Relaxed structures: Pnma LaInO3(100) on P21/c Pb2O3(10-1)

1 cell of LaInO3(100) on 1 of Pb2O3(10-1), with [001] along [010]; the film is strained by +3.2% and −1.1% in the plane and −0.9% along its normal. The learned potential PET-MAD placed the film on the substrate, for up to three pairs of terminations. DFT then relaxed up to 6 Å on each side of the interface, with the rest of the substrate held and the rest of the film rigid, and the same atoms of each slab alone.

The interface (14 In, 14 La, 84 O and 28 Pb atoms), relaxed in r2SCAN+rVV10:
140
Lattice="5.6587 0 0 0 8.4903 0 0 0 56" pbc="T T F"
O 2.231 5.737 7.067
O 4.984 4.028 7.292
O 2.038 2.291 7.616
Pb 4.127 1.865 8.012
Pb 4.07 5.79 8.084
Pb 1.277 4.136 8.187
Pb 1.31 7.993 8.164
O 3.527 7.78 8.688
O 0.301 6.036 9.081
O 3.042 4.652 9.583
O 0.344 3.166 9.976
O 3.415 1.761 10.333
O 0.763 0.101 10.454
Pb 4.247 8.078 11.038
Pb 4.229 3.64 11.143
Pb 1.449 1.859 11.404
Pb 1.471 5.864 11.489
O 4.933 5.425 11.994
O 2.313 3.706 12.181
O 5.278 2.354 12.599
O 2.448 0.835 13.149
O 5.142 7.973 13.568
O 2.111 6.283 13.815
Pb 4.269 1.357 14.298
Pb 4.3 5.807 14.271
Pb 1.359 3.631 14.684
Pb 1.39 8.081 14.657
O 3.547 3.155 15.14
O 0.516 1.465 15.387
O 3.211 0.113 15.806
O 0.381 7.084 16.355
O 3.346 5.732 16.774
O 0.718 4.042 17.021
Pb 4.188 3.566 17.477
Pb 4.219 7.606 17.504
Pb 1.47 1.39 17.89
Pb 1.439 5.84 17.863
O 4.94 0.914 18.346
O 2.313 7.714 18.593
O 5.278 6.362 19.012
O 2.448 4.843 19.562
O 5.142 3.491 19.98
O 2.111 1.801 20.227
Pb 4.3 1.325 20.683
Pb 4.269 5.365 20.71
Pb 1.39 3.599 21.069
Pb 1.359 7.639 21.097
O 3.547 7.163 21.552
O 0.516 5.473 21.8
O 3.211 4.121 22.218
O 0.381 2.602 22.768
O 3.346 1.25 23.186
O 0.717 8.064 23.448
Pb 4.234 3.125 23.914
Pb 4.178 7.617 23.915
Pb 1.444 1.363 24.28
Pb 1.461 5.402 24.271
O 4.969 4.892 24.835
O 2.33 3.239 24.938
O 5.237 1.861 25.43
O 2.528 0.349 25.924
O 5.125 7.491 26.41
O 2.178 5.803 26.629
Pb 4.339 5.427 27.145
Pb 4.261 0.922 27.205
Pb 1.36 3.243 27.373
Pb 1.414 7.603 27.399
O 0.623 1.073 27.962
O 3.397 2.559 28.322
O 3.206 8.112 28.611
O 0.576 6.99 29.275
O 0.695 3.473 29.51
O 3.739 5.285 30.052
La 1.575 1.091 30.265
In 4.405 3.216 30.279
In 4.383 7.363 30.326
O 4.923 1.029 30.656
La 1.481 5.297 30.753
O 2.745 2.707 31.552
O 2.701 7.887 31.562
O 5.515 6.882 32.124
O 5.482 3.673 32.179
La 4.294 1.07 32.999
O 2.184 5.296 33.11
In 1.568 3.187 33.326
In 1.571 7.414 33.329
O 0.976 1.056 33.477
La 4.499 5.29 33.62
O 3.267 2.649 34.506
O 3.272 7.965 34.507
O 0.459 3.694 35.093
O 0.454 6.906 35.09
La 1.659 1.057 35.952
O 3.761 5.301 35.999
In 4.39 3.179 36.26
In 4.391 7.424 36.26
O 5.02 1.056 36.521
La 1.463 5.302 36.568
O 2.665 2.661 37.429
O 2.668 7.942 37.428
O 5.493 3.694 38.038
O 5.497 6.906 38.034
La 4.293 1.057 38.897
O 2.191 5.301 38.943
In 1.562 3.179 39.205
In 1.562 7.424 39.205
O 0.932 1.056 39.466
La 4.489 5.302 39.513
O 3.286 2.661 40.375
O 3.286 7.941 40.373
O 0.459 3.694 40.983
O 0.454 6.906 40.98
La 1.659 1.057 41.842
O 3.761 5.301 41.889
In 4.39 3.179 42.15
In 4.391 7.424 42.151
O 5.02 1.056 42.411
La 1.463 5.302 42.458
O 2.665 2.661 43.319
O 2.668 7.942 43.318
O 5.493 3.694 43.929
O 5.497 6.906 43.925
La 4.296 1.057 44.757
O 2.136 5.301 44.969
In 1.534 3.154 45.117
In 1.535 7.45 45.117
O 0.945 1.056 45.404
La 4.522 5.303 45.442
O 3.328 2.701 46.14
O 3.331 7.893 46.135
O 0.406 3.703 46.925
O 0.406 6.901 46.924
La 1.663 1.058 47.865
O 3.979 5.298 47.858
In 4.315 3.07 47.968
In 4.317 7.536 47.967
O 5.02 1.058 48.236
La 1.724 5.302 48.247
O 2.474 3.037 48.91
O 2.473 7.565 48.909

The strained slab of Pnma LaInO3(100) alone (14 In, 14 La and 42 O atoms), relaxed in r2SCAN+rVV10:
70
Lattice="5.6587 0 0 0 8.4903 0 0 0 33.6" pbc="T T F"
O 0.66 3.328 7.113
O 0.659 7.283 7.11
La 1.417 1.06 7.783
O 3.772 5.305 7.752
In 4.467 3.288 8.039
In 4.467 7.321 8.037
O 4.788 1.059 8.12
La 1.47 5.307 8.135
O 2.725 2.662 9.09
O 2.725 7.946 9.089
O 5.443 3.643 9.87
O 5.447 6.961 9.865
La 4.266 1.06 10.582
O 2.18 5.304 10.589
In 1.586 3.206 10.886
In 1.586 7.402 10.886
O 0.977 1.058 11.001
La 4.485 5.304 11.24
O 3.257 2.64 12.097
O 3.256 7.968 12.097
O 0.466 3.697 12.681
O 0.461 6.909 12.677
La 1.666 1.06 13.54
O 3.768 5.304 13.586
In 4.397 3.182 13.847
In 4.398 7.426 13.848
O 5.027 1.059 14.109
La 1.47 5.304 14.155
O 2.672 2.664 15.017
O 2.675 7.945 15.016
O 5.5 3.697 15.626
O 5.505 6.909 15.622
La 4.3 1.06 16.485
O 2.198 5.304 16.531
In 1.569 3.182 16.793
In 1.569 7.427 16.793
O 0.939 1.059 17.054
La 4.496 5.305 17.101
O 3.293 2.664 17.963
O 3.293 7.944 17.96
O 0.466 3.697 18.571
O 0.461 6.909 18.567
La 1.666 1.06 19.43
O 3.768 5.304 19.477
In 4.397 3.182 19.738
In 4.398 7.426 19.738
O 5.027 1.059 19.999
La 1.47 5.304 20.046
O 2.672 2.664 20.907
O 2.675 7.945 20.906
O 5.5 3.697 21.516
O 5.505 6.909 21.512
La 4.303 1.059 22.345
O 2.143 5.304 22.557
In 1.541 3.157 22.705
In 1.542 7.452 22.705
O 0.952 1.058 22.992
La 4.529 5.306 23.03
O 3.335 2.704 23.728
O 3.338 7.896 23.722
O 0.413 3.706 24.512
O 0.413 6.904 24.511
O 3.986 5.301 25.446
La 1.67 1.06 25.453
In 4.322 3.073 25.555
In 4.324 7.538 25.555
O 5.028 1.061 25.824
La 1.731 5.304 25.835
O 2.481 3.04 26.498
O 2.481 7.567 26.497
